Relaxed structures from a DFT study of Al on Hf's site in HfZrO4 (P-1)

They can include metastable forms and reference structures, such as a clean host or a free molecule. Learned potentials proposed many of the starting structures, and made any amorphous part.

A periodic cell (12 Hf, 48 O and 12 Zr atoms), relaxed in r2SCAN:
72
Lattice="-6.0065 5.1987 -5.2178 -6.0416 -5.2094 -5.2139 -3.3502 0.0228 10.493" pbc="T T T"
O -8.53 -0.88 -7.003
Zr -10.262 0.218 -6.721
Hf -7.363 -2.395 -6.3
Hf -7.345 2.809 -6.302
O -9.07 1.74 -6.013
O -10.924 -1.28 -5.311
O -6.275 -3.93 -5.098
O -11.39 1.278 -5.08
O -6.257 1.274 -5.1
O -8.111 -1.746 -4.398
O -8.094 3.458 -4.4
Hf -9.836 -2.815 -4.11
Hf -9.818 2.389 -4.112
Zr -12.052 -0.221 -3.669
Zr -6.919 -0.224 -3.69
O -8.651 0.873 -3.408
O -10.466 -1.354 -2.694
O -5.333 -1.358 -2.715
O -5.316 3.846 -2.717
O -5.841 -3.847 -2.479
O -10.957 1.361 -2.46
O -5.824 1.357 -2.481
O -7.638 -0.87 -1.767
O -2.506 -0.874 -1.787
O -7.621 4.334 -1.769
O -12.771 -0.866 -1.746
Zr -14.503 0.231 -1.465
Zr -9.37 0.228 -1.485
Zr -4.238 0.223 -1.505
Hf -6.471 -2.386 -1.064
Hf -6.454 2.818 -1.066
O -8.196 -3.454 -0.775
O -8.179 1.75 -0.777
O -3.046 1.745 -0.798
O -10.033 -1.271 -0.075
O -4.9 -1.275 -0.095
O -5.366 1.283 0.136
O -10.499 1.287 0.157
O -7.22 -1.737 0.838
O -7.202 3.467 0.836
O -12.353 -1.733 0.859
Hf -8.945 -2.806 1.127
Hf -8.927 2.398 1.125
Zr -6.028 -0.215 1.546
Zr -0.895 -0.219 1.526
Zr -11.161 -0.211 1.567
O -7.778 -4.322 1.83
O -12.893 0.887 1.848
O -7.76 0.882 1.828
O -2.627 0.878 1.807
O -9.575 -1.345 2.542
O -4.442 -1.349 2.522
O -9.557 3.859 2.54
O -10.083 -3.834 2.778
O -10.065 1.37 2.776
O -4.933 1.367 2.755
O -6.747 -0.861 3.47
Zr -3.346 0.233 3.731
Zr -8.479 0.237 3.751
Hf -5.58 -2.376 4.173
Hf -5.562 2.828 4.171
O -7.305 -3.445 4.461
O -7.287 1.759 4.459
O -4.008 -1.266 5.141
O -9.141 -1.261 5.161
O -9.123 3.943 5.159
O -4.475 1.292 5.373
O -6.329 -1.728 6.075
Hf -8.053 -2.797 6.363
Hf -8.036 2.407 6.361
Zr -5.137 -0.206 6.783
O -6.869 0.892 7.064

A periodic cell (1 Al, 11 Hf, 48 O and 12 Zr atoms, charge -1), relaxed in r2SCAN:
72
Lattice="-6.0065 5.1987 -5.2178 -6.0416 -5.2094 -5.2139 -3.3502 0.0228 10.493" pbc="T T T"
O -8.56 -0.879 -7.036
Zr -10.281 0.267 -6.73
Hf -7.342 -2.379 -6.294
Hf -7.335 2.824 -6.291
O -9.042 1.733 -5.986
O -10.942 -1.276 -5.317
O -6.248 1.267 -5.097
O -6.175 -3.841 -5.01
O -11.35 1.3 -5.018
O -8.136 -1.717 -4.439
O -8.079 3.492 -4.412
Hf -9.84 -2.819 -4.122
Hf -9.762 2.38 -4.09
Zr -6.86 -0.301 -3.692
Zr -12.05 -0.213 -3.665
O -8.603 0.871 -3.385
O -5.33 -1.556 -2.8
O -10.463 -1.358 -2.702
O -5.326 3.797 -2.718
O -5.817 1.299 -2.474
O -10.922 1.353 -2.436
O -6.001 -4.042 -2.272
O -7.617 -0.911 -1.787
O -2.512 -0.896 -1.807
O -7.681 4.264 -1.792
O -12.768 -0.861 -1.749
Zr -9.344 0.217 -1.484
Zr -4.228 0.201 -1.509
Zr -14.483 0.275 -1.424
Hf -6.456 -2.437 -1.084
Hf -6.456 2.818 -1.077
O -8.159 1.716 -0.752
O -3.022 1.711 -0.791
O -8.224 -3.459 -0.748
O -10.054 -1.262 -0.079
O -4.903 -1.281 -0.119
O -5.356 1.282 0.134
O -10.495 1.303 0.168
O -12.384 -1.707 0.842
O -7.238 -1.726 0.822
O -7.212 3.486 0.824
Hf -8.963 -2.792 1.139
Hf -8.927 2.397 1.134
Zr -6.033 -0.23 1.527
Zr -0.84 -0.16 1.539
Zr -11.258 -0.153 1.566
O -7.749 0.898 1.831
O -2.617 0.902 1.816
O -12.997 0.996 1.837
O -7.766 -4.29 1.852
O -9.611 -1.318 2.526
O -4.447 -1.346 2.505
O -9.555 3.865 2.538
O -10.07 -3.829 2.819
O -10.069 1.379 2.78
O -4.932 1.369 2.756
O -6.751 -0.867 3.439
Zr -8.483 0.233 3.74
Zr -3.34 0.234 3.723
Hf -5.566 -2.368 4.164
Hf -5.563 2.831 4.17
O -7.276 -3.42 4.475
O -7.284 1.753 4.46
O -9.098 -1.267 5.135
O -4.008 -1.265 5.137
O -9.117 3.969 5.155
O -4.494 1.297 5.393
O -6.357 -1.701 6.04
Al -7.917 -2.716 6.17
Hf -8.043 2.392 6.361
Zr -5.152 -0.235 6.773
O -6.864 0.901 7.071

A periodic cell (1 Al, 11 Hf, 48 O and 12 Zr atoms, charge +1), relaxed in r2SCAN:
72
Lattice="-6.0065 5.1987 -5.2178 -6.0416 -5.2094 -5.2139 -3.3502 0.0228 10.493" pbc="T T T"
O -10.565 1.232 -8.448
O -8.524 -0.84 -7.125
Zr -10.22 0.119 -6.567
Hf -7.36 -2.443 -6.298
Hf -7.341 2.799 -6.312
O -9.037 1.684 -6.016
O -10.935 -1.317 -5.276
O -6.375 -3.89 -5.125
O -6.222 1.278 -5.105
O -11.35 1.263 -5.035
O -8.161 -1.676 -4.48
O -8.091 3.469 -4.439
Hf -9.824 -2.837 -4.106
Hf -9.8 2.388 -4.1
Zr -6.903 -0.244 -3.709
Zr -12.054 -0.23 -3.631
O -8.631 0.893 -3.388
O -5.374 -1.469 -2.815
O -10.458 -1.361 -2.686
O -5.285 3.82 -2.695
O -5.815 1.322 -2.487
O -5.812 -4.006 -2.394
O -10.944 1.361 -2.424
O -7.636 -0.89 -1.798
O -2.501 -0.886 -1.8
O -7.621 4.284 -1.828
O -12.77 -0.876 -1.736
Zr -9.353 0.234 -1.496
Zr -4.221 0.212 -1.528
Zr -14.498 0.27 -1.396
Hf -6.445 -2.329 -1.063
Hf -6.459 2.798 -1.077
O -8.085 -3.535 -0.764
O -8.168 1.726 -0.759
O -3.066 1.752 -0.82
O -9.972 -1.306 -0.08
O -4.881 -1.28 -0.123
O -5.354 1.272 0.139
O -10.501 1.247 0.181
O -7.212 -1.703 0.793
O -12.353 -1.632 0.839
O -7.225 3.505 0.813
Hf -8.884 -2.864 1.105
Hf -8.915 2.408 1.127
Zr -10.968 -0.307 1.536
Zr -6.009 -0.213 1.543
Zr -0.868 -0.239 1.464
O -2.582 0.903 1.817
O -7.711 -4.266 1.929
O -7.738 0.906 1.854
O -9.524 -1.377 2.516
O -4.434 -1.345 2.507
O -9.551 3.843 2.545
O -10.061 -3.849 2.763
O -10.078 1.332 2.765
O -4.908 1.354 2.759
O -6.754 -0.9 3.452
Zr -3.317 0.205 3.714
Zr -8.434 0.264 3.759
Hf -5.594 -2.393 4.203
Hf -5.539 2.831 4.167
O -7.236 1.747 4.483
O -7.314 -3.455 4.643
O -9.105 -1.269 5.129
O -4.025 -1.298 5.136
O -9.107 3.941 5.161
O -4.42 1.279 5.36
Al -8.033 -2.443 6.103
O -6.365 -1.713 6.09
Hf -8.013 2.413 6.371
Zr -5.128 -0.226 6.777
O -6.836 0.918 7.068

A periodic cell (1 Al, 11 Hf, 48 O and 12 Zr atoms, atomic moments summing to 0.9 μB), relaxed in r2SCAN:
72
Lattice="-6.0065 5.1987 -5.2178 -6.0416 -5.2094 -5.2139 -3.3502 0.0228 10.493" pbc="T T T"
O -8.564 -0.881 -7.048
Zr -10.289 0.248 -6.713
Hf -7.34 -2.381 -6.291
Hf -7.328 2.819 -6.293
O -9.04 1.72 -5.996
O -10.942 -1.278 -5.319
O -6.25 1.268 -5.1
O -6.172 -3.836 -5.002
O -11.35 1.298 -5.02
O -8.143 -1.707 -4.446
O -8.09 3.498 -4.42
Hf -9.841 -2.817 -4.121
Hf -9.772 2.384 -4.092
Zr -6.858 -0.301 -3.696
Zr -12.048 -0.209 -3.664
O -8.598 0.88 -3.388
O -5.33 -1.571 -2.809
O -10.465 -1.356 -2.702
O -5.325 3.803 -2.721
O -5.81 1.293 -2.474
O -10.92 1.349 -2.436
O -6 -4.055 -2.269
O -7.62 -0.916 -1.792
O -2.514 -0.907 -1.814
O -7.682 4.257 -1.799
O -12.772 -0.863 -1.745
Zr -9.344 0.21 -1.485
Zr -4.228 0.192 -1.507
Zr -14.487 0.269 -1.418
Hf -6.458 -2.436 -1.081
Hf -6.451 2.809 -1.076
O -8.155 1.712 -0.755
O -3.018 1.701 -0.795
O -8.218 -3.47 -0.743
O -10.055 -1.262 -0.074
O -4.904 -1.282 -0.121
O -5.353 1.283 0.132
O -10.494 1.304 0.165
O -12.395 -1.688 0.846
O -7.24 -1.718 0.825
O -7.213 3.494 0.823
Hf -8.959 -2.792 1.137
Hf -8.924 2.403 1.131
Zr -6.029 -0.223 1.525
Zr -0.85 -0.161 1.532
Zr -11.227 -0.158 1.559
O -7.744 0.905 1.836
O -2.617 0.908 1.82
O -12.995 1.037 1.838
O -7.757 -4.28 1.868
O -9.608 -1.32 2.528
O -4.448 -1.345 2.506
O -9.551 3.866 2.542
O -10.071 -3.835 2.82
O -10.071 1.376 2.775
O -4.933 1.365 2.758
O -6.754 -0.875 3.444
Zr -8.484 0.232 3.745
Zr -3.345 0.234 3.728
Hf -5.561 -2.374 4.163
Hf -5.56 2.829 4.169
O -7.277 -3.422 4.488
O -7.28 1.752 4.462
O -9.096 -1.265 5.135
O -4.015 -1.265 5.141
O -9.12 3.968 5.16
O -4.492 1.301 5.394
O -6.373 -1.699 6.045
Al -7.941 -2.693 6.161
Hf -8.049 2.393 6.36
Zr -5.139 -0.227 6.775
O -6.858 0.898 7.067

A periodic cell (1 Al, 23 Hf, 96 O and 24 Zr atoms, charge -1), relaxed in r2SCAN:
144
Lattice="4.2063 -10.4216 -5.2528 -4.2767 -10.3946 5.2606 -6.9153 -0.0147 -10.4522" pbc="T T T"
Zr -3.561 -10.599 -14.165
O -2.68 -9.262 -12.77
O -4.386 -11.368 -12.276
O -4.277 -6.118 -12.269
Zr -0.961 -10.149 -12.012
Hf -3.164 -12.811 -11.563
Hf -3.13 -7.662 -11.579
O -4.894 -8.685 -11.252
O -4.868 -13.915 -11.249
O -6.68 -16.914 -10.574
O -6.729 -11.711 -10.564
O -1.607 -11.696 -10.588
O -6.704 -6.497 -10.575
O -6.686 -1.267 -10.569
O -2.024 -9.126 -10.295
O -7.11 -19.465 -10.231
O -3.957 -17.348 -9.685
O -3.918 -12.163 -9.654
O -3.894 -6.963 -9.657
Al -5.512 -18.355 -9.554
Hf -5.632 -13.252 -9.367
Hf -5.614 -8.037 -9.367
Hf -0.466 -8.034 -9.37
Hf -5.606 -2.829 -9.37
Zr -2.755 -15.877 -8.961
Zr -2.704 -5.451 -8.96
Zr -7.801 -15.921 -8.924
Zr -7.852 -10.645 -8.92
Zr -2.713 -10.649 -8.943
Zr -7.826 -5.435 -8.937
O -4.463 -14.757 -8.654
O -4.445 -9.549 -8.653
O 0.707 -9.535 -8.657
O -4.425 -4.334 -8.665
O -6.268 -17.173 -8.026
O -1.131 -11.778 -7.969
O -6.237 -6.567 -7.96
O -1.116 -6.568 -7.974
O -6.235 -1.394 -7.954
O -6.269 -11.796 -7.949
O -6.759 -14.308 -7.709
O -1.637 -14.267 -7.734
O -6.747 -9.067 -7.711
O -1.605 -9.065 -7.71
O -6.736 -3.866 -7.721
O 1.691 -11.313 -7.056
O -3.446 -16.506 -7.029
O -8.561 -11.281 -6.993
O -3.442 -11.303 -7.023
O -8.543 -6.083 -7.033
O -3.419 -6.088 -7.028
Zr -5.181 -15.432 -6.747
Zr -5.171 -10.199 -6.732
Zr -0.024 -10.196 -6.748
Zr -5.151 -4.984 -6.744
Hf -2.284 -18.008 -6.309
Hf -7.395 -12.81 -6.301
Hf -2.277 -12.818 -6.316
Hf -7.377 -7.586 -6.305
Hf -2.253 -7.6 -6.317
O -3.991 -19.084 -5.998
O -9.115 -13.88 -6.014
O -4.001 -13.901 -6.025
O -3.968 -8.682 -6.025
O 1.194 -8.703 -6.028
O -9.087 -8.636 -5.998
O -3.957 -3.461 -6.042
O -0.708 -11.697 -5.351
O -0.682 -6.494 -5.356
O -5.85 -16.899 -5.343
O -0.71 -16.897 -5.347
O -5.853 -11.683 -5.329
O -5.807 -6.488 -5.335
O -6.317 -14.339 -5.096
O -1.172 -14.337 -5.115
O -6.294 -9.12 -5.095
O -1.153 -9.135 -5.111
O -6.272 -3.934 -5.101
O -1.144 -3.93 -5.125
O 2.118 -12.137 -4.451
O -3.033 -17.339 -4.416
O -3.036 -12.151 -4.422
O -8.176 -12.132 -4.411
O -3.003 -6.947 -4.42
O 2.128 -6.946 -4.45
O -2.996 -1.725 -4.44
Hf 0.416 -13.218 -4.153
Hf -4.763 -13.215 -4.125
Hf -4.724 -8.024 -4.126
Hf 0.415 -8.033 -4.148
Hf -4.713 -2.813 -4.139
Zr -1.836 -15.835 -3.698
Zr -7.061 -10.568 -3.693
Zr -1.83 -10.642 -3.708
Zr -1.803 -5.428 -3.714
O 1.568 -14.74 -3.452
O -3.571 -14.728 -3.415
O -3.556 -9.532 -3.419
O 1.574 -9.537 -3.436
O -8.798 -9.41 -3.421
O -3.534 -4.323 -3.432
O -0.252 -16.981 -2.733
O -0.256 -11.772 -2.736
O -5.407 -11.742 -2.724
O -5.353 -6.56 -2.72
O -0.221 -6.571 -2.739
O -0.748 -19.475 -2.45
O -0.735 -14.262 -2.493
O -5.877 -14.245 -2.476
O -0.736 -9.062 -2.496
O -5.87 -9.043 -2.474
O -0.697 -3.861 -2.501
O -2.552 -16.496 -1.779
O -7.717 -11.262 -1.803
O -2.558 -11.295 -1.789
O -2.53 -6.082 -1.796
Zr -4.287 -15.387 -1.501
Zr 0.849 -15.399 -1.519
Zr -4.288 -10.19 -1.507
Zr 0.86 -10.198 -1.525
Zr -4.261 -4.975 -1.509
Zr 0.903 -4.994 -1.546
Hf -6.523 -12.767 -1.081
Hf -1.375 -12.806 -1.079
Hf -1.36 -7.598 -1.086
Hf -1.332 -2.381 -1.079
Hf -1.353 -18.004 -1.045
O -3.094 -13.875 -0.788
O -3.084 -8.672 -0.793
O -3.056 -3.463 -0.802
O -4.943 -11.685 -0.097
O -0.284 -14.349 0.122
O -0.285 -9.133 0.125
O -0.243 -3.919 0.106
O -5.395 -9.124 0.156
O -2.132 -12.145 0.822
O -2.112 -6.94 0.808
Hf -3.837 -13.239 1.118
Hf -3.823 -8.018 1.114
Zr -6.054 -10.632 1.559
O -2.654 -14.749 1.811
O -2.656 -9.52 1.831
O -4.477 -11.764 2.527
Zr -3.356 -10.138 3.786

A periodic cell (24 Hf, 96 O and 24 Zr atoms), relaxed in r2SCAN:
144
Lattice="4.2063 -10.4216 -5.2528 -4.2767 -10.3946 5.2606 -6.9153 -0.0147 -10.4522" pbc="T T T"
Zr -3.604 -10.655 -14.18
O -2.507 -9.074 -12.969
O -4.324 -11.302 -12.258
O -4.306 -6.098 -12.26
Zr -0.922 -10.208 -11.993
Hf -3.158 -12.817 -11.551
Hf -3.14 -7.613 -11.553
O -4.88 -13.888 -11.265
O -4.862 -8.684 -11.266
O -6.737 -16.906 -10.561
O -6.719 -11.702 -10.563
O -1.587 -11.706 -10.584
O -6.702 -6.498 -10.565
O -6.684 -1.294 -10.567
O -2.049 -9.148 -10.354
O -3.889 -6.961 -9.652
O -3.924 -17.369 -9.648
O -3.907 -12.165 -9.65
Hf -5.646 -18.441 -9.361
Hf -5.629 -13.237 -9.363
Hf -5.611 -8.033 -9.365
Hf -0.478 -8.037 -9.386
Hf -5.593 -2.829 -9.367
Zr -7.863 -15.845 -8.922
Zr -2.731 -15.849 -8.942
Zr -7.846 -10.641 -8.924
Zr -2.713 -10.645 -8.944
Zr -7.828 -5.437 -8.926
Zr -2.696 -5.441 -8.946
O -4.462 -14.752 -8.657
O 0.688 -9.552 -8.68
O -4.445 -9.548 -8.659
O -4.427 -4.344 -8.661
O -1.129 -11.78 -7.968
O -1.111 -6.575 -7.97
O -6.226 -1.367 -7.951
O -6.279 -16.979 -7.945
O -6.261 -11.775 -7.947
O -6.244 -6.571 -7.949
O -6.766 -14.265 -7.711
O -1.633 -14.269 -7.731
O -6.748 -9.061 -7.713
O -1.616 -9.065 -7.733
O -6.731 -3.857 -7.715
O -3.449 -16.496 -7.019
O -8.565 -11.288 -7.001
O -3.432 -11.292 -7.021
O 1.7 -11.297 -7.042
O -8.548 -6.084 -7.003
O -3.414 -6.088 -7.023
Zr -0.031 -10.199 -6.757
Zr -5.181 -15.399 -6.735
Zr -5.163 -10.195 -6.736
Zr -5.146 -4.991 -6.738
Hf -2.283 -18.012 -6.313
Hf -7.399 -12.803 -6.295
Hf -2.266 -12.808 -6.315
Hf -7.382 -7.599 -6.296
Hf -2.248 -7.604 -6.317
O 1.163 -8.679 -6.051
O -4.005 -19.083 -6.026
O -9.121 -13.875 -6.008
O -3.987 -13.879 -6.028
O -9.104 -8.671 -6.01
O -3.97 -8.675 -6.03
O -3.952 -3.471 -6.032
O -5.846 -16.897 -5.325
O -0.712 -16.901 -5.345
O -5.828 -11.693 -5.327
O -0.695 -11.697 -5.347
O -5.811 -6.488 -5.329
O -0.677 -6.493 -5.349
O -6.308 -14.338 -5.095
O -1.175 -14.343 -5.115
O -6.291 -9.134 -5.097
O -1.157 -9.138 -5.117
O -6.273 -3.93 -5.099
O -1.14 -3.934 -5.119
O -3.033 -17.36 -4.412
O -8.148 -12.152 -4.393
O -3.016 -12.156 -4.414
O 2.118 -12.16 -4.435
O -2.998 -6.952 -4.416
O 2.135 -6.956 -4.436
O -2.981 -1.748 -4.418
Hf -4.737 -13.227 -4.128
Hf 0.396 -13.232 -4.148
Hf -4.72 -8.023 -4.13
Hf 0.414 -8.027 -4.15
Hf -4.702 -2.819 -4.132
Zr -1.84 -15.84 -3.706
Zr -6.955 -10.632 -3.687
Zr -1.823 -10.636 -3.708
Zr -1.805 -5.432 -3.71
O -3.571 -14.743 -3.421
O 1.562 -14.747 -3.442
O -8.686 -9.534 -3.402
O -3.554 -9.539 -3.423
O 1.58 -9.542 -3.443
O -3.536 -4.335 -3.425
O -0.255 -16.974 -2.73
O -5.37 -11.766 -2.711
O -0.237 -11.77 -2.732
O -5.353 -6.562 -2.713
O -0.22 -6.566 -2.734
O -0.76 -19.464 -2.494
O -5.875 -14.255 -2.475
O -0.742 -14.26 -2.496
O -5.857 -9.051 -2.477
O -0.724 -9.056 -2.497
O -0.707 -3.852 -2.499
O -2.559 -16.487 -1.783
O -7.673 -11.279 -1.764
O -2.541 -11.283 -1.785
O -2.524 -6.079 -1.787
Zr -4.29 -15.39 -1.498
Zr 0.843 -15.394 -1.519
Zr -4.272 -10.186 -1.5
Zr 0.86 -10.19 -1.521
Zr -4.255 -4.982 -1.502
Zr 0.878 -4.985 -1.523
Hf -1.392 -18.002 -1.077
Hf -6.507 -12.794 -1.058
Hf -1.375 -12.798 -1.079
Hf -1.357 -7.594 -1.081
Hf -1.339 -2.39 -1.083
O -3.097 -13.87 -0.792
O -3.079 -8.666 -0.794
O -3.061 -3.462 -0.796
O -4.936 -11.683 -0.09
O -0.301 -19.537 0.123
O -0.284 -14.333 0.121
O -5.399 -9.125 0.14
O -0.266 -9.129 0.119
O -0.249 -3.925 0.117
O -2.124 -12.147 0.822
O -2.106 -6.943 0.82
Hf -3.845 -13.218 1.109
Hf -3.828 -8.014 1.107
Zr -6.064 -10.623 1.549
O -2.679 -14.733 1.815
O -2.662 -9.529 1.813
O -4.479 -11.757 2.525
Zr -3.381 -10.176 3.736

A periodic cell (1 Al, 23 Hf, 96 O and 24 Zr atoms, charge +1), relaxed in r2SCAN:
144
Lattice="4.2063 -10.4216 -5.2528 -4.2767 -10.3946 5.2606 -6.9153 -0.0147 -10.4522" pbc="T T T"
Zr -3.592 -10.659 -14.242
O -2.468 -9.211 -12.895
O -4.306 -11.302 -12.28
O -4.292 -6.062 -12.246
Zr -0.902 -10.295 -11.837
Hf -3.173 -12.826 -11.558
Hf -3.133 -7.542 -11.541
O -4.88 -13.89 -11.265
O -4.8 -8.691 -11.273
O -6.7 -16.907 -10.575
O -6.717 -11.698 -10.563
O -6.686 -6.487 -10.568
O -6.676 -1.285 -10.57
O -1.597 -11.736 -10.542
O -2.038 -9.156 -10.317
O -3.921 -12.155 -9.656
O -3.887 -6.926 -9.666
Al -5.628 -18.07 -9.614
O -3.961 -17.358 -9.63
Hf -5.639 -13.232 -9.365
Hf -5.603 -8.017 -9.364
Hf -0.475 -8.036 -9.366
Hf -5.584 -2.81 -9.354
Zr -7.865 -15.856 -8.928
Zr -2.742 -15.866 -8.938
Zr -2.728 -10.652 -8.912
Zr -7.852 -10.624 -8.912
Zr -7.819 -5.434 -8.928
Zr -2.686 -5.42 -8.933
O -4.464 -14.749 -8.661
O 0.685 -9.548 -8.675
O -4.441 -9.528 -8.644
O -4.401 -4.297 -8.641
O -5.495 -19.563 -8.461
O -6.325 -17.076 -8.025
O -1.135 -11.79 -7.955
O -6.233 -6.559 -7.952
O -1.115 -6.574 -7.968
O -6.267 -11.768 -7.941
O -6.198 -1.372 -7.928
O -6.765 -14.265 -7.714
O -1.628 -14.282 -7.726
O -1.62 -9.065 -7.715
O -6.752 -9.048 -7.696
O -6.732 -3.859 -7.714
O 1.691 -11.301 -7.054
O -3.459 -16.511 -7.022
O -8.568 -11.268 -6.996
O -3.444 -11.303 -7.013
O -8.56 -6.108 -7.014
O -3.423 -6.086 -7.022
Zr -5.178 -15.402 -6.759
Zr -0.036 -10.197 -6.752
Zr -5.162 -10.181 -6.745
Zr -5.155 -4.992 -6.738
Hf -2.288 -18.016 -6.309
Hf -7.403 -12.789 -6.307
Hf -2.251 -12.815 -6.314
Hf -7.404 -7.603 -6.276
Hf -2.25 -7.599 -6.312
O 1.138 -8.668 -6.055
O -3.991 -19.129 -6.022
O -9.099 -13.857 -5.984
O -3.971 -13.91 -6.029
O -3.982 -8.669 -6.023
O -3.955 -3.459 -6.03
O -9.127 -8.658 -5.838
O -5.836 -16.889 -5.338
O -0.712 -16.904 -5.346
O -5.788 -11.715 -5.325
O -0.693 -11.695 -5.344
O -5.839 -6.51 -5.325
O -0.688 -6.483 -5.345
O -6.306 -14.329 -5.095
O -1.168 -14.345 -5.114
O -6.308 -9.164 -5.076
O -1.166 -9.135 -5.104
O -6.266 -3.942 -5.094
O -1.149 -3.913 -5.118
O 2.115 -12.147 -4.454
O 2.114 -6.922 -4.454
O -3.014 -1.708 -4.457
O -3.036 -17.365 -4.422
O -3.006 -12.166 -4.417
O -8.171 -12.023 -4.413
O -3.006 -6.946 -4.414
Hf 0.397 -13.228 -4.151
Hf -4.695 -13.278 -4.14
Hf -4.714 -8.014 -4.126
Hf 0.416 -8.025 -4.146
Hf -4.702 -2.841 -4.111
Zr -1.827 -15.855 -3.702
Zr -6.775 -10.714 -3.715
Zr -1.817 -10.637 -3.705
Zr -1.795 -5.431 -3.705
O -3.561 -14.765 -3.418
O 1.576 -14.731 -3.44
O -3.569 -9.543 -3.416
O 1.602 -9.523 -3.441
O -3.524 -4.332 -3.421
O -0.248 -16.972 -2.728
O -5.335 -11.79 -2.725
O -0.229 -11.763 -2.731
O -5.356 -6.579 -2.708
O -0.207 -6.558 -2.728
O -0.76 -19.461 -2.506
O -5.863 -14.254 -2.469
O -0.74 -14.252 -2.502
O -5.889 -9.08 -2.483
O -0.712 -9.055 -2.493
O -0.708 -3.848 -2.498
O -7.675 -11.238 -1.864
O -2.557 -16.487 -1.787
O -2.54 -11.284 -1.788
O -2.522 -6.09 -1.795
Zr -4.273 -15.392 -1.486
Zr 0.84 -15.381 -1.538
Zr -4.245 -10.17 -1.48
Zr 0.885 -10.187 -1.527
Zr -4.248 -4.987 -1.497
Zr 0.88 -4.958 -1.518
Hf -1.396 -18.031 -1.067
Hf -1.368 -12.792 -1.078
Hf -1.337 -7.586 -1.082
Hf -1.34 -2.384 -1.095
Hf -6.511 -12.805 -1.049
O -3.091 -13.865 -0.784
O -3.051 -8.679 -0.775
O -3.055 -3.465 -0.798
O -4.95 -11.675 -0.101
O -0.403 -19.51 0.101
O -0.286 -14.335 0.115
O -5.383 -9.119 0.137
O -0.231 -9.115 0.121
O -0.232 -3.907 0.12
O -2.134 -12.113 0.816
O -2.102 -6.922 0.805
Hf -3.84 -13.205 1.115
Hf -3.819 -8.001 1.114
Zr -6.056 -10.615 1.554
O -2.67 -14.704 1.835
O -2.628 -9.465 1.878
O -4.481 -11.747 2.524
Zr -3.383 -10.124 3.788

A periodic cell (1 Al, 11 Hf, 48 O and 12 Zr atoms, charge +1), relaxed in r2SCAN:
72
Lattice="-6.0065 5.1987 -5.2178 -6.0416 -5.2094 -5.2139 -3.3502 0.0228 10.493" pbc="T T T"
O -8.512 -0.862 -6.987
Zr -10.196 0.226 -6.735
Hf -7.339 2.807 -6.327
Hf -7.255 -2.366 -6.246
O -9.057 1.74 -6.006
O -10.912 -1.252 -5.314
O -6.144 -3.896 -5.051
O -11.389 1.306 -5.067
O -6.278 1.307 -5.098
O -8.12 -1.697 -4.409
O -8.115 3.495 -4.429
Hf -9.833 -2.767 -4.072
Hf -9.826 2.414 -4.131
Zr -12.054 -0.21 -3.666
Zr -6.976 -0.183 -3.727
O -8.644 0.887 -3.439
O -5.45 -2.464 -2.849
O -10.436 -1.324 -2.672
O -5.347 3.854 -2.731
O -5.783 1.295 -2.46
O -10.908 1.371 -2.468
O -5.989 -3.807 -2.379
O -12.768 -0.881 -1.762
O -2.535 -0.889 -1.797
O -7.505 -0.821 -1.79
O -7.586 4.406 -1.776
Zr -14.501 0.219 -1.475
Zr -9.357 0.234 -1.472
Zr -4.125 0.345 -1.421
Hf -6.449 2.846 -1.07
Hf -6.571 -2.383 -0.895
O -8.169 1.77 -0.803
O -2.968 1.78 -0.75
O -8.269 -3.425 -0.726
O -4.931 -1.221 -0.156
O -10.029 -1.256 -0.052
O -10.484 1.29 0.142
O -5.332 1.349 0.161
O -7.203 3.488 0.811
O -12.351 -1.74 0.878
O -7.257 -1.718 0.915
Hf -8.926 2.409 1.116
Hf -9.013 -2.819 1.191
Zr -0.912 -0.207 1.463
Zr -11.198 -0.173 1.566
Zr -6.028 -0.162 1.554
O -7.782 -4.32 1.819
O -12.99 0.878 1.801
O -7.75 0.915 1.83
O -2.634 0.904 1.804
O -4.437 -1.323 2.487
O -9.579 3.86 2.519
O -9.578 -1.331 2.584
O -10.088 -3.832 2.818
O -10.067 1.369 2.766
O -4.929 1.392 2.771
O -6.718 -0.818 3.475
Zr -3.355 0.238 3.731
Zr -8.467 0.244 3.766
Hf -5.56 -2.36 4.136
Hf -5.561 2.835 4.195
O -7.257 -3.457 4.387
O -7.289 1.769 4.48
O -4.019 -1.268 5.121
O -9.136 3.941 5.134
O -9.082 -1.216 5.225
O -4.511 1.281 5.403
Al -7.827 -2.923 6.056
O -6.374 -1.774 6.053
Hf -8.039 2.413 6.362
Zr -5.194 -0.261 6.757
O -6.894 0.872 7.091
